Relaxed point defects in Be2GeSiN4 (I-4)

Each is one defect in a periodic cell, named by the atoms that it adds and removes. Nearby atoms may have rearranged, and its site needn't be the most stable one. Unless it was free, the lattice is the bulk crystal's, which may come from another functional.

Pd in place of one Ge atom (Be24Ge11N48PdSi12, charge -3, atomic moments summing to 0.8 μB), loosely relaxed in r2SCAN:
96
Lattice="-6.1724 -6.1724 -4.1333 6.1724 -6.1724 -4.1333 4.1149 -4.1149 8.2666" pbc="T T T"
Be 0.004 -12.339 -8.253
Be 0.033 -10.33 -6.186
N 1.242 -11.131 -5.373
N -1.092 -9.302 -5.211
N 3.066 -9.256 -5.224
Be 2.037 -10.32 -4.168
Be 2.055 -14.361 -4.098
Pd 0.001 -12.323 -4.087
Ge 0.005 -8.261 -4.138
Ge 4.115 -8.212 -4.117
N 3.068 -11.259 -3.058
N 1.053 -9.332 -3.06
N 5.175 -9.349 -3.095
N -1.049 -7.156 -3.069
N -5.174 -7.129 -3.068
N 3 -7.134 -3.098
N -2.996 -5.223 -3.105
N 1.047 -5.203 -3.06
N 5.169 -5.208 -3.068
N 1.259 -13.522 -2.9
Be 2.053 -12.359 -2.075
Si -0.034 -10.354 -2.11
Si 4.114 -10.283 -2.079
Be -2.052 -8.23 -2.057
Be 2.046 -8.243 -2.083
Si 0 -6.185 -2.073
Si 4.124 -6.206 -2.06
Si -4.122 -6.145 -2.056
Be -2.056 -4.12 -2.075
Be 2.063 -4.126 -2.069
Be 6.141 -8.183 -2.045
N 4.936 -7.385 -1.234
N 0.957 -11.367 -1.063
N 5.098 -11.327 -1.078
N 3.11 -9.262 -1.086
N -0.948 -9.206 -1.055
N -3.126 -7.234 -1.086
N 0.972 -7.23 -1.074
N -0.967 -5.125 -1.085
N 3.128 -5.109 -1.093
N 0.972 -3.118 -1.085
N 3.198 -13.346 -1.032
Be 4.137 -12.338 0.002
Ge -2.042 -10.284 -0.014
Ge 2.037 -10.305 -0.012
Ge 6.177 -10.256 0.005
Be 0 -8.23 0.001
Be 4.135 -8.202 -0.038
Ge -2.069 -6.173 -0.001
Ge 2.073 -6.17 -0.003
Be 4.114 -4.152 0.033
Be -0.003 -4.122 -0.01
Ge 2.045 -2.044 0.005
N 5.136 -13.276 1.047
N 1.002 -13.326 1.071
N 3.115 -11.375 1.077
N 7.234 -11.355 1.082
N -3.076 -9.222 1.095
N 0.995 -9.208 1.084
N 5.113 -9.192 1.079
N 3.099 -7.268 1.075
N -0.992 -7.249 1.085
N 1.004 -5.083 1.076
N 3.086 -3.113 1.086
N 4.892 -4.991 1.242
Si 6.204 -8.173 2.028
Si 2.065 -12.364 2.063
Si 6.184 -12.339 2.066
Be 0.004 -10.293 2.068
Be 4.126 -10.281 2.051
Be 8.232 -10.275 2.074
Si -2.044 -8.229 2.08
Si 2.056 -8.23 2.061
Be 0.004 -6.163 2.072
Be 4.11 -6.16 2.063
Si 2.05 -4.099 2.081
N 1.092 -11.297 3.045
N 5.185 -11.295 3.044
N 3.038 -9.29 3.042
N -1.064 -9.294 3.063
N 7.124 -9.308 3.072
N 1.089 -7.172 3.058
N 5.197 -7.167 3.068
N 2.977 -5.163 3.104
N 1.085 -3.036 3.062
Be 2.075 -10.296 4.115
Be 6.16 -10.292 4.115
Ge 4.121 -8.227 4.122
Ge 8.233 -8.245 4.118
Be 2.045 -6.158 4.146
Be 6.173 -6.183 4.128
Ge 0.016 -8.238 4.155
N 3.059 -7.142 5.206
N 5.181 -5.21 5.21
Si 4.115 -6.169 6.199
N 3.158 -5.108 7.194

Pd in place of one Ge atom (Be24Ge11N48PdSi12, charge -1, atomic moments summing to 2.4 μB), loosely relaxed in r2SCAN:
96
Lattice="-6.1724 -6.1724 -4.1333 6.1724 -6.1724 -4.1333 4.1149 -4.1149 8.2666" pbc="T T T"
Be 0.005 -12.341 -8.258
Be 0.014 -10.288 -6.205
N 1.189 -11.158 -5.319
N -1.09 -9.293 -5.214
N 3.05 -9.271 -5.223
Be 2.065 -14.402 -4.12
Be 2.059 -10.284 -4.149
Ge -4.124 -8.219 -4.132
Ge -0.002 -8.243 -4.137
Ge 4.119 -8.224 -4.132
Be 2.048 -6.183 -4.136
N 3.052 -11.262 -3.059
N 1.053 -9.323 -3.058
N 5.172 -9.339 -3.08
N 3.026 -7.151 -3.078
N -5.176 -7.133 -3.055
N -1.056 -7.148 -3.062
N -3.022 -5.203 -3.087
N 1.055 -5.203 -3.057
N 5.175 -5.209 -3.054
Be 2.056 -12.361 -2.066
Si -0.021 -10.285 -2.062
Si 4.111 -10.291 -2.075
Be -2.061 -8.222 -2.062
Be 2.049 -8.24 -2.073
Be 6.159 -8.228 -2.067
Si -4.105 -6.152 -2.075
Si 0 -6.178 -2.069
Si 4.107 -6.193 -2.074
Be -2.05 -4.113 -2.074
Be 2.062 -4.12 -2.069
N 4.984 -7.361 -1.183
N 3.167 -13.349 -1.054
N 0.961 -11.353 -1.078
N 5.091 -11.337 -1.079
N -0.967 -9.199 -1.052
N 3.122 -9.25 -1.085
N -3.144 -7.227 -1.079
N 0.973 -7.231 -1.075
N -0.97 -5.119 -1.081
N 3.142 -5.115 -1.083
N 0.974 -3.118 -1.081
Be 4.124 -12.339 -0.002
Ge -2.047 -10.287 -0.001
Ge 2.046 -10.298 -0.005
Ge 6.176 -10.276 0
Be 0.001 -8.222 0.009
Be 4.113 -8.239 -0.015
Ge -2.063 -6.172 0.001
Ge 2.066 -6.172 -0.002
Pd 6.171 -6.171 -0.006
Be 0 -4.121 -0.008
Be 4.106 -4.113 0.01
N 0.999 -13.32 1.073
N 5.125 -13.292 1.054
N 3.114 -11.374 1.074
N 7.236 -11.365 1.077
N -3.092 -9.217 1.089
N 1 -9.202 1.079
N 5.114 -9.202 1.08
N 3.119 -7.261 1.073
N -0.996 -7.25 1.084
N 1.003 -5.084 1.074
N 3.097 -3.121 1.081
N 7.357 -7.36 1.181
N 4.983 -4.987 1.179
Si 2.059 -12.351 2.063
Si 6.178 -12.339 2.062
Be 0.004 -10.287 2.066
Be 4.119 -10.288 2.06
Be 8.237 -10.288 2.073
Si -2.048 -8.231 2.074
Si 2.063 -8.228 2.062
Si 6.191 -8.238 2.073
Be 0.004 -6.165 2.067
Be 4.116 -6.159 2.067
Si 2.055 -4.107 2.071
N 3.036 -9.29 3.048
N 1.088 -11.289 3.05
N 5.192 -11.292 3.051
N -1.074 -9.291 3.061
N 7.143 -9.317 3.081
N 1.093 -7.166 3.052
N 5.203 -7.174 3.055
N 3.011 -5.166 3.076
N 1.086 -3.049 3.058
Be 2.068 -10.29 4.121
Ge 0.012 -8.227 4.134
Ge 4.119 -8.229 4.128
Ge 8.234 -8.241 4.134
Be 2.057 -6.165 4.136
Be 6.173 -6.18 4.124
N 3.062 -7.141 5.205
N 5.183 -5.208 5.208
Si 4.12 -6.172 6.197
N 3.157 -5.112 7.193

Pd in place of one Ge atom (Be24Ge11N48PdSi12, charge +1, atomic moments summing to 0.8 μB), loosely relaxed in r2SCAN:
96
Lattice="-6.1724 -6.1724 -4.1333 6.1724 -6.1724 -4.1333 4.1149 -4.1149 8.2666" pbc="T T T"
Be -0.023 -10.272 -6.239
N 1.13 -11.232 -5.312
N -1.082 -9.301 -5.211
N 3.024 -9.297 -5.22
Be 2.063 -10.281 -4.119
Ge -0.002 -8.233 -4.135
Ge 4.115 -8.236 -4.144
Be 2.042 -6.179 -4.136
N 3.05 -11.256 -3.059
N 1.055 -9.325 -3.058
N 5.174 -9.325 -3.074
N -5.167 -7.157 -3.079
N 3.043 -7.156 -3.072
N -1.058 -7.149 -3.057
N -3.04 -5.199 -3.076
N 1.062 -5.209 -3.055
N 5.174 -5.197 -3.075
N -1.117 -11.218 -2.946
Si 4.121 -10.287 -2.071
Be 6.201 -8.25 -2.109
Be -2.052 -8.229 -2.067
Be 2.056 -8.229 -2.067
Si -4.087 -6.199 -2.115
Si 0.002 -6.178 -2.065
Si 4.094 -6.155 -2.113
Be -2.054 -4.119 -2.072
Be 2.057 -4.117 -2.073
Be 2.076 -12.31 -2.035
Si 0.024 -10.261 -2.017
N 5.054 -7.298 -1.183
N 3.148 -13.337 -1.075
N 0.985 -11.34 -1.057
N 5.09 -11.342 -1.079
N -0.976 -9.212 -1.059
N 3.147 -9.224 -1.083
N -3.149 -7.229 -1.077
N 0.976 -7.236 -1.075
N -0.973 -5.117 -1.081
N 3.155 -5.12 -1.078
N 0.975 -3.126 -1.086
Ge 2.054 -14.393 -0.009
Be 0 -12.342 0.013
Be 4.118 -12.334 -0.003
Ge 2.07 -10.277 0.018
Ge 6.177 -10.286 -0.002
Be -4.108 -8.231 -0.018
Be 0.007 -8.218 0.014
Be 4.112 -8.236 0.014
Ge -2.056 -6.17 0
Ge 2.062 -6.176 0
Pd 6.163 -6.162 -0.006
Be 0.007 -4.124 -0.012
Be 4.11 -4.113 -0.016
Ge 2.068 -2.071 -0.02
N 1 -13.317 1.076
N 5.116 -13.313 1.064
N 3.127 -11.374 1.079
N 7.23 -11.371 1.077
N -3.124 -9.195 1.084
N 1.002 -9.196 1.081
N 5.115 -9.193 1.072
N -0.998 -7.252 1.077
N 3.127 -7.258 1.078
N 1.004 -5.086 1.073
N 3.123 -3.147 1.079
N 7.284 -7.286 1.166
Si 2.063 -12.347 2.063
Si 6.169 -12.344 2.062
Be 0.002 -10.286 2.065
Be 4.115 -10.29 2.07
Be 8.228 -10.292 2.068
Si -2.053 -8.224 2.067
Si 2.061 -8.228 2.07
Si 6.145 -8.248 2.105
Be 0.005 -6.168 2.065
Be 4.095 -6.198 2.108
Si 2.059 -4.118 2.067
N 1.094 -11.289 3.049
N 5.198 -11.29 3.056
N -1.085 -9.289 3.052
N 3.035 -9.29 3.055
N 7.145 -9.298 3.063
N 1.091 -7.165 3.055
N 5.193 -7.172 3.075
N 3.023 -5.17 3.069
N 1.088 -3.049 3.054
Be 2.069 -10.296 4.119
Ge 0.004 -8.228 4.121
Ge 4.108 -8.238 4.149
Be 2.053 -6.176 4.141
Ge 4.112 -4.111 4.143
N 3.051 -7.144 5.213
N 5.174 -5.199 5.213
Si 4.114 -6.175 6.199
N 3.141 -5.115 7.186
Be 4.117 -4.117 8.252

Zn in place of one Si atom (Be24Ge12N48Si11Zn, charge -2), loosely relaxed in r2SCAN:
96
Lattice="-6.1724 -6.1724 -4.1333 6.1724 -6.1724 -4.1333 4.1149 -4.1149 8.2666" pbc="T T T"
Be 0.004 -10.283 -6.185
N 3.064 -9.287 -5.252
N 1.077 -11.279 -5.212
N -1.074 -9.292 -5.201
Be 2.053 -14.391 -4.123
Be 2.062 -10.257 -4.138
Ge 0.042 -8.245 -4.121
Ge 4.113 -8.232 -4.139
Be -6.168 -6.173 -4.135
Be -2.051 -6.186 -4.132
N 1.22 -9.21 -3.164
N 3.062 -11.261 -3.058
N 5.172 -9.327 -3.065
N -5.175 -7.143 -3.062
N -1.057 -7.144 -3.069
N 3.079 -7.12 -3.078
N -3.055 -5.207 -3.058
N 1.053 -5.206 -3.063
N 5.19 -5.195 -3.057
Zn 0.001 -10.289 -2.066
Si 4.105 -10.29 -2.065
Be 2.057 -8.236 -2.102
Be 6.167 -8.231 -2.074
Si -4.13 -6.163 -2.059
Si -0.001 -6.188 -2.072
Si 4.127 -6.173 -2.074
Be -2.047 -4.115 -2.077
Be 2.056 -4.131 -2.068
Be 2.057 -12.342 -2.032
Be -2.056 -8.232 -2.037
N 3.174 -13.361 -1.055
N 5.091 -11.339 -1.068
N 3.146 -9.236 -1.071
N 5.092 -7.255 -1.109
N -3.17 -7.208 -1.069
N 0.971 -7.232 -1.079
N -0.97 -5.123 -1.08
N 3.119 -5.124 -1.109
N 0.965 -3.119 -1.079
N 1.08 -11.506 -0.969
N -1.084 -9.072 -0.973
Ge 2.062 -14.393 0.011
Be 0.035 -12.35 0.007
Be 4.119 -12.342 0.014
Ge -2.043 -10.254 -0.015
Ge 2.044 -10.327 -0.013
Ge 6.176 -10.274 0
Be -0.032 -8.232 0
Be 4.109 -8.236 -0.014
Ge -2.06 -6.179 0.008
Ge 2.061 -6.185 -0.009
Ge 6.138 -6.157 0.013
Be -0.001 -4.123 -0.004
Be 4.114 -4.149 -0.003
Ge 2.059 -2.062 -0.001
N 4.955 -5.198 0.971
N 1.002 -13.342 1.118
N 5.125 -13.315 1.078
N 3.142 -11.372 1.107
N 7.24 -11.365 1.068
N -3.135 -9.201 1.106
N 0.989 -9.22 1.076
N 5.117 -9.19 1.073
N 3.092 -7.291 1.068
N 7.229 -7.257 1.07
N -0.996 -7.233 1.114
N 1.004 -5.089 1.075
N 3.109 -3.144 1.072
Be 4.114 -6.174 2.031
Si 2.077 -12.351 2.079
Si 6.182 -12.334 2.062
Be 0.002 -10.298 2.055
Be 4.124 -10.292 2.065
Be 8.234 -10.273 2.069
Si 2.044 -8.251 2.055
Si -2.054 -8.237 2.073
Si 6.175 -8.214 2.065
Be -0.002 -6.167 2.074
Si 2.068 -4.118 2.067
N 5.213 -11.261 3.03
N 1.09 -3.053 3.05
N 1.087 -11.291 3.057
N -1.075 -9.299 3.057
N 3.023 -9.294 3.057
N 7.146 -9.275 3.06
N 1.089 -7.176 3.057
N 5.198 -7.177 3.059
N 3.025 -5.174 3.063
Be 6.177 -10.284 4.123
Ge 0.004 -8.233 4.134
Ge 4.117 -8.233 4.122
Be 2.069 -6.166 4.126
N 3.062 -7.146 5.203
N 5.171 -5.201 5.209
Si 4.118 -6.167 6.191
N 3.148 -5.113 7.189

Zn in place of one Si atom (Be24Ge12N48Si11Zn, atomic moments summing to 1.6 μB), loosely relaxed in r2SCAN:
96
Lattice="-6.1724 -6.1724 -4.1333 6.1724 -6.1724 -4.1333 4.1149 -4.1149 8.2666" pbc="T T T"
Be 0.002 -10.282 -6.193
N 1.076 -11.282 -5.207
N -1.077 -9.287 -5.202
N 3.04 -9.282 -5.221
Be -2.061 -10.27 -4.134
Be 2.064 -10.305 -4.136
Ge -4.115 -8.227 -4.136
Ge -0.004 -8.194 -4.146
Ge 4.125 -8.229 -4.137
N 1.192 -9.194 -3.165
N 3.056 -11.265 -3.055
N 5.173 -9.324 -3.061
N -5.176 -7.144 -3.06
N -1.066 -7.131 -3.059
N 3.067 -7.13 -3.072
N -3.059 -5.198 -3.055
N 1.061 -5.202 -3.055
N 5.186 -5.202 -3.053
Be 2.08 -12.376 -2.051
Si 4.112 -10.293 -2.067
Be -2.077 -8.201 -2.053
Be 2.066 -8.211 -2.066
Be 6.176 -8.239 -2.075
Si -4.125 -6.165 -2.068
Si -0.001 -6.172 -2.066
Si 4.128 -6.175 -2.071
Be -2.054 -4.122 -2.07
Be 2.054 -4.116 -2.064
Zn -0.003 -10.29 -2.034
N 3.172 -13.365 -1.064
N 5.089 -11.343 -1.072
N 3.138 -9.233 -1.08
N 5.086 -7.26 -1.099
N -3.169 -7.211 -1.069
N 0.974 -7.227 -1.077
N -0.972 -5.116 -1.075
N 3.141 -5.124 -1.082
N 0.972 -3.118 -1.079
N 1.073 -11.508 -1.001
N -1.07 -9.072 -1.004
Ge 2.068 -14.403 0.004
Be 4.121 -12.346 0.004
Ge -2.052 -10.274 -0.007
Ge 2.056 -10.306 -0.006
Ge 6.177 -10.282 -0.002
Be -0.007 -8.208 0.009
Be 4.112 -8.241 -0.007
Ge -2.059 -6.178 0.004
Ge 2.056 -6.176 0.004
Ge 6.179 -6.206 -0.013
Be 0 -4.118 -0.002
N 4.985 -5.212 0.971
N 1.006 -13.341 1.102
N 5.118 -13.316 1.08
N 3.131 -11.377 1.089
N 7.238 -11.37 1.071
N -3.122 -9.201 1.088
N 0.992 -9.21 1.066
N 5.115 -9.198 1.073
N 3.106 -7.281 1.066
N 7.237 -7.271 1.077
N -0.993 -7.239 1.098
N 1.003 -5.084 1.077
N 3.117 -3.138 1.074
Si 2.063 -12.345 2.071
Si 6.175 -12.336 2.059
Be 0.002 -10.296 2.058
Be 4.115 -10.278 2.06
Be 8.234 -10.288 2.067
Si -2.045 -8.24 2.068
Si 2.048 -8.242 2.063
Si 6.175 -8.232 2.068
Be 0.003 -6.165 2.074
Be 4.108 -6.197 2.066
Si 2.066 -4.114 2.067
N 5.208 -11.26 3.037
N 1.088 -11.285 3.054
N -1.073 -9.3 3.054
N 3.024 -9.293 3.056
N 7.15 -9.287 3.06
N 1.089 -7.172 3.055
N 5.198 -7.183 3.06
N 3.036 -5.176 3.055
N 1.091 -3.056 3.053
Be -2.05 -10.289 4.13
Be 2.053 -10.286 4.131
Be 6.177 -10.279 4.13
Ge 0.001 -8.229 4.132
Ge 4.11 -8.237 4.134
Be 2.063 -6.172 4.13
Be 6.178 -6.2 4.143
Be 2.06 -2.059 4.134
N 3.056 -7.146 5.209
N 5.178 -5.204 5.198
Si 4.119 -6.171 6.193
N 3.149 -5.112 7.186

Zn in place of one Si atom (Be24Ge12N48Si11Zn, charge +2), loosely relaxed in r2SCAN:
96
Lattice="-6.1724 -6.1724 -4.1333 6.1724 -6.1724 -4.1333 4.1149 -4.1149 8.2666" pbc="T T T"
Be -0.006 -10.271 -6.221
N 3.051 -9.29 -5.269
N 1.072 -11.284 -5.229
N -1.084 -9.279 -5.23
Be 2.082 -10.26 -4.215
Ge 0.04 -8.197 -4.199
Ge 4.079 -8.242 -4.128
Be 6.152 -6.172 -4.13
N 1.252 -9.157 -3.215
N 3.048 -11.298 -3.08
N -3.033 -9.306 -3.059
N 5.15 -9.347 -3.076
N -5.187 -7.153 -3.072
N -1.042 -7.171 -3.052
N 3.056 -7.112 -3.085
N -3.059 -5.21 -3.068
N 1.069 -5.219 -3.055
N 5.175 -5.175 -3.072
Zn 0.029 -10.303 -2.492
Be 2.28 -12.577 -2.329
Be -2.267 -8.015 -2.319
Si 4.11 -10.311 -2.079
Be 6.152 -8.253 -2.103
Be 2.072 -8.193 -2.119
Si -4.146 -6.156 -2.091
Si 0.019 -6.191 -2.061
Si 4.114 -6.166 -2.103
Be -2.06 -4.123 -2.087
Be 2.043 -4.138 -2.07
N 3.146 -13.345 -1.119
N 5.087 -11.351 -1.085
N 3.132 -9.231 -1.107
N 0.981 -7.255 -1.062
N 5.073 -7.272 -1.148
N -3.138 -7.237 -1.114
N -0.959 -5.122 -1.092
N 3.124 -5.113 -1.119
N 0.962 -3.167 -1.047
N 0.388 -10.791 -0.583
N -0.423 -9.748 -0.55
Ge 6.136 -6.212 -0.072
Be 4.099 -4.136 -0.061
Ge 2.051 -14.394 -0.015
Be 4.122 -12.334 -0.021
Ge 6.172 -10.277 -0.013
Be 4.126 -8.216 -0.021
Ge -2.02 -6.189 -0.043
Ge 2.081 -6.172 -0.002
Be -0.001 -4.143 0.017
Ge 2.031 -2.068 -0.02
Ge 2.121 -10.147 0.098
Be 0.142 -8.197 0.112
N 4.947 -5.254 0.933
N 0.99 -13.282 1.042
N 3.103 -11.369 1.043
N -0.978 -7.287 1.047
N 5.104 -13.298 1.062
N 7.244 -11.352 1.062
N -3.102 -9.197 1.05
N 5.118 -9.171 1.054
N 3.112 -7.281 1.073
N 7.233 -7.243 1.058
N 1.018 -5.094 1.082
N 1.046 -9.164 1.231
Si 6.18 -12.328 2.038
Be 4.114 -6.202 2.026
Si 2.053 -12.339 2.058
Be 8.207 -10.295 2.081
Be 4.144 -10.25 2.057
Si -2.023 -8.254 2.056
Si 2.101 -8.18 2.149
Si 6.174 -8.216 2.063
Be 0.026 -6.159 2.078
Si 2.068 -4.112 2.063
Be 0.001 -10.292 2.158
N 5.209 -11.236 2.995
N 7.149 -9.272 3.038
N 3.043 -5.188 3.043
N 1.089 -3.056 3.039
N 1.092 -11.295 3.071
N -1.087 -9.287 3.074
N 3.061 -9.283 3.084
N 5.209 -7.153 3.07
N 1.092 -7.137 3.093
Be 2.059 -10.269 4.12
Be 6.18 -10.277 4.112
Ge -0.001 -8.216 4.144
Be 2.063 -2.085 4.085
Ge 4.134 -8.233 4.161
Be 2.046 -6.174 4.158
Be 6.035 -6.205 4.242
Ge 4.046 -4.257 4.241
N 3.049 -7.159 5.218
N 5.118 -5.259 5.364
Si 4.055 -6.235 6.289
N 3.113 -5.118 7.217

Zn in place of one Si atom (Be24Ge12N48Si11Zn, charge +4), loosely relaxed in r2SCAN:
96
Lattice="-6.1724 -6.1724 -4.1333 6.1724 -6.1724 -4.1333 4.1149 -4.1149 8.2666" pbc="T T T"
Be -0.023 -10.271 -6.251
N -1.121 -9.283 -5.255
N 3.054 -9.289 -5.262
N 1.074 -11.254 -5.239
Ge 0.198 -12.526 -4.308
Ge 0.019 -8.163 -4.296
Be 2.098 -10.267 -4.189
Ge 4.109 -8.232 -4.155
N 1.272 -9.13 -3.308
N 3.038 -11.281 -3.065
N 5.164 -9.319 -3.069
N -1.044 -7.205 -3.062
N 3.099 -7.098 -3.077
N -3.056 -5.211 -3.087
N 1.053 -5.234 -3.058
N 5.181 -5.18 -3.07
Be 2.252 -12.533 -2.216
Be 2.159 -8.154 -2.158
Si 4.122 -10.309 -2.093
Be 6.203 -8.294 -2.131
Si -4.11 -6.161 -2.117
Si -0.011 -6.192 -2.068
Si 4.128 -6.133 -2.087
Be -2.068 -4.123 -2.085
Be 1.998 -4.144 -2.066
Zn -0.011 -9.206 -2.045
Be -2.197 -8.198 -2.036
N 0.22 -11.108 -1.912
N 3.141 -13.358 -1.081
N 1.041 -11.428 -1.141
N 5.074 -11.339 -1.076
N 3.131 -9.218 -1.125
N 0.961 -7.267 -1.081
N -3.208 -7.202 -1.071
N -0.982 -5.131 -1.095
N 3.138 -5.12 -1.059
N 0.951 -3.138 -1.086
N 5.051 -7.21 -1.045
N -1.258 -9.002 -0.815
Be 3.881 -3.903 -0.245
Be 4.13 -12.356 -0.026
Ge 6.178 -10.294 -0.019
Be 4.123 -8.216 0.023
Ge -2.052 -6.182 -0.019
Ge 2.036 -6.191 0.008
Be -0.016 -4.136 -0.014
Ge 2.014 -2.051 -0.023
Ge 2.175 -10.168 0.088
Be -0.079 -8.172 0.133
N 3.104 -11.388 1.045
N 7.249 -11.37 1.039
N 5.104 -9.188 1.038
N 3.122 -3.164 1.042
N 5.102 -13.318 1.063
N 0.957 -9.219 1.065
N 3.095 -7.285 1.093
N 7.235 -7.288 1.099
N -1.024 -7.219 1.134
N 0.981 -5.103 1.063
N 0.978 -0.977 1.071
Si 2.013 -12.328 2.025
Si 6.195 -12.344 2.016
Be 4.143 -10.264 2.033
Si 2.052 -4.145 2.033
Be -0.033 -10.318 2.074
Be 8.209 -10.293 2.069
Si -2.06 -8.262 2.073
Si 2.012 -8.251 2.093
Si 6.14 -8.268 2.075
Be -0.021 -6.159 2.084
Be 3.88 -6.42 2.297
N 1.059 -11.295 3.039
N 5.222 -11.225 2.952
N -1.088 -9.315 3.047
N 3.004 -9.333 3.035
N 3.05 -5.2 3.012
N 1.098 -3.07 3.029
N 7.123 -9.291 3.056
N 1.066 -7.18 3.054
N 5.151 -7.207 3.075
Be 2.021 -10.315 4.107
Be 6.183 -10.283 4.112
Ge -0.023 -8.235 4.123
Ge 8.22 -8.246 4.111
Be 2.023 -6.202 4.142
Be 2.084 -2.129 4.102
Ge 4.053 -8.312 4.164
Ge 4.048 -4.16 4.177
Be 5.948 -6.41 4.341
N 3.035 -7.165 5.194
N 7.143 -7.161 5.186
N 5.154 -5.241 5.206
N 3.009 -3.049 5.245
Si 4.068 -6.199 6.211
N 3.133 -5.114 7.183
Be 4.099 -4.121 8.243

Zn in place of one Si atom (Be24Ge12N48Si11Zn, charge +1, atomic moments summing to 0.7 μB), loosely relaxed in r2SCAN:
96
Lattice="-6.1724 -6.1724 -4.1333 6.1724 -6.1724 -4.1333 4.1149 -4.1149 8.2666" pbc="T T T"
Be -0.007 -10.272 -6.217
N 3.055 -9.293 -5.274
N 1.074 -11.288 -5.231
N -1.082 -9.277 -5.232
Be 2.079 -10.257 -4.208
Ge 0.047 -8.204 -4.194
Ge 4.075 -8.243 -4.127
Be 6.151 -6.173 -4.129
N 1.258 -9.162 -3.229
N 3.049 -11.298 -3.08
N -3.038 -9.305 -3.06
N 5.148 -9.348 -3.072
N -5.185 -7.153 -3.072
N -1.042 -7.171 -3.056
N 3.054 -7.114 -3.083
N -3.06 -5.211 -3.07
N 1.067 -5.217 -3.057
N 5.173 -5.177 -3.069
Zn 0.013 -10.29 -2.47
Be 2.263 -12.56 -2.315
Be -2.252 -8.031 -2.311
Si 4.101 -10.307 -2.072
Be 6.151 -8.252 -2.101
Be 2.067 -8.208 -2.117
Si -4.143 -6.159 -2.09
Si 0.022 -6.195 -2.063
Si 4.108 -6.167 -2.099
Be -2.058 -4.124 -2.088
Be 2.043 -4.137 -2.071
N 3.141 -13.343 -1.114
N 5.086 -11.348 -1.083
N 3.128 -9.235 -1.095
N 0.974 -7.259 -1.062
N 5.075 -7.271 -1.148
N -3.135 -7.24 -1.113
N -0.959 -5.127 -1.092
N 3.112 -5.114 -1.125
N 0.956 -3.169 -1.042
N 0.446 -10.835 -0.606
N -0.446 -9.741 -0.607
Ge 6.127 -6.2 -0.062
Be 4.096 -4.15 -0.061
Be 4.116 -12.329 -0.016
Ge 6.173 -10.276 -0.01
Be 4.118 -8.22 -0.023
Ge -2.019 -6.191 -0.037
Ge 2.076 -6.179 -0.004
Be -0.002 -4.145 0.019
Ge 2.032 -2.069 -0.024
Ge 2.079 -10.16 0.094
Be 0.128 -8.242 0.111
N 4.931 -5.241 0.912
N 3.103 -11.362 1.048
N -3.095 -9.202 1.049
N 0.991 -13.289 1.054
N 5.104 -13.298 1.064
N 7.245 -11.349 1.063
N 5.119 -9.169 1.054
N -0.981 -7.284 1.056
N 3.115 -7.277 1.074
N 7.234 -7.242 1.055
N 1.017 -5.096 1.084
N 1.047 -9.149 1.237
Si 6.182 -12.327 2.039
Be 4.12 -6.187 2.022
Si 2.055 -12.337 2.058
Be 0.002 -10.29 2.14
Be 4.137 -10.252 2.053
Be 8.216 -10.292 2.077
Si -2.027 -8.254 2.057
Si 2.101 -8.179 2.144
Si 6.171 -8.209 2.064
Be 0.023 -6.163 2.079
Si 2.074 -4.118 2.067
N 5.209 -11.234 2.992
N 7.148 -9.27 3.038
N 1.09 -3.057 3.038
N 1.094 -11.293 3.072
N -1.089 -9.286 3.078
N 3.064 -9.277 3.086
N 1.096 -7.134 3.098
N 5.214 -7.148 3.07
N 3.047 -5.181 3.053
Be 2.064 -10.27 4.119
Be 6.178 -10.278 4.109
Ge -0.001 -8.213 4.141
Ge 8.219 -8.219 4.124
Be 2.067 -2.088 4.09
Ge 4.14 -8.224 4.157
Be 2.055 -6.166 4.156
Be 6.057 -6.164 4.247
Ge 4.097 -4.246 4.229
N 3.047 -7.16 5.22
N 5.116 -5.268 5.369
Si 4.057 -6.23 6.283
N 3.111 -5.121 7.221
